Relaxed structures from a DFT study of a free-standing 0.99 nm diameter [10-10] nanowire of TaN (P-6m2); 36 atoms per repeat

They can include metastable forms, forms that only their symmetry keeps from distorting, and reference structures, such as a clean host or a free molecule. Many lattices were held, and may come from another functional.

A wire (18 N and 18 Ta atoms), relaxed in PBEsol:
36
Lattice="5.0874 0 0 0 20.6 0 0 -10.3 17.8401" pbc="T F F"
Ta 0.191 2.317 5.458
Ta 0.124 5.15 5.48
Ta 0.191 7.983 5.458
N 1.629 3.757 5.594
N 1.629 6.543 5.594
N 4.168 1.185 6.544
N 4.168 9.115 6.543
N 4.267 3.766 6.85
N 4.267 6.534 6.849
Ta 2.512 2.236 6.873
Ta 2.537 5.15 6.868
Ta 2.512 8.064 6.873
N 1.693 1.139 8.309
Ta 5.066 2.215 8.289
Ta 0.009 5.15 8.341
Ta 5.066 8.085 8.289
N 1.693 9.161 8.309
N 1.699 3.756 8.369
N 1.699 6.544 8.369
N 4.262 1.129 9.82
Ta 2.531 2.23 9.782
N 4.238 3.744 9.787
Ta 2.536 5.15 9.814
N 4.238 6.556 9.787
Ta 2.531 8.07 9.782
N 4.262 9.171 9.82
Ta 5.001 2.237 11.234
Ta 5.001 8.063 11.234
N 1.686 3.714 11.271
Ta 5.077 5.15 11.287
N 1.686 6.586 11.271
N 4.112 3.73 12.539
N 4.112 6.57 12.539
Ta 2.642 2.422 12.627
Ta 2.615 5.15 12.642
Ta 2.642 7.878 12.627

A wire (18 N and 18 Ta atoms), relaxed in r2SCAN:
36
Lattice="5.0874 0 0 0 20.6 0 0 -10.3 17.8401" pbc="T F F"
Ta 0.21 2.29 5.426
Ta 0.21 8.01 5.426
Ta 0.139 5.15 5.463
N 1.638 3.754 5.582
N 1.639 6.546 5.582
N 4.157 1.172 6.494
N 4.156 9.128 6.492
N 4.252 3.776 6.822
N 4.252 6.524 6.822
Ta 2.509 2.209 6.856
Ta 2.517 5.15 6.879
Ta 2.509 8.091 6.855
N 1.682 1.129 8.298
Ta 5.063 2.185 8.283
Ta 5.081 5.15 8.341
Ta 5.063 8.115 8.282
N 1.682 9.171 8.297
N 1.681 3.754 8.371
N 1.681 6.546 8.371
N 4.223 1.104 9.826
Ta 2.498 2.224 9.802
N 4.235 3.731 9.795
Ta 2.529 5.15 9.82
N 4.235 6.569 9.794
Ta 2.498 8.076 9.801
N 4.223 9.196 9.825
Ta 5.011 2.194 11.204
Ta 5.01 8.106 11.203
N 1.69 3.712 11.278
Ta 5.078 5.15 11.301
N 1.69 6.588 11.278
N 4.148 3.724 12.6
Ta 2.591 5.15 12.647
N 4.148 6.576 12.6
Ta 2.727 2.432 12.704
Ta 2.727 7.868 12.704

A wire (18 N and 18 Ta atoms, net moment 0.7 μB), relaxed in r2SCAN:
36
Lattice="5.0874 0 0 0 20.6 0 0 -10.3 17.8401" pbc="T F F"
Ta 0.187 2.293 5.441
Ta 0.187 8.006 5.44
Ta 0.138 5.15 5.466
N 1.639 3.74 5.561
N 1.639 6.56 5.56
N 4.141 1.15 6.513
N 4.141 9.15 6.511
N 4.267 3.755 6.836
Ta 2.543 5.15 6.849
N 4.267 6.545 6.836
Ta 2.499 8.094 6.85
Ta 2.499 2.206 6.851
N 1.696 1.136 8.32
Ta 5.061 2.182 8.265
Ta 0.007 5.15 8.342
Ta 5.061 8.118 8.265
N 1.696 9.164 8.319
N 1.691 3.753 8.366
N 1.691 6.547 8.366
N 4.253 1.116 9.814
Ta 2.538 2.215 9.8
N 4.237 3.741 9.796
Ta 2.533 5.15 9.815
N 4.237 6.559 9.796
Ta 2.538 8.085 9.799
N 4.253 9.184 9.813
Ta 4.998 2.202 11.249
Ta 4.998 8.098 11.248
N 1.684 3.711 11.296
Ta 5.08 5.15 11.308
N 1.684 6.589 11.296
Ta 2.668 2.407 12.647
N 4.129 3.717 12.586
N 4.129 6.584 12.585
Ta 2.668 7.893 12.646
Ta 2.616 5.15 12.668
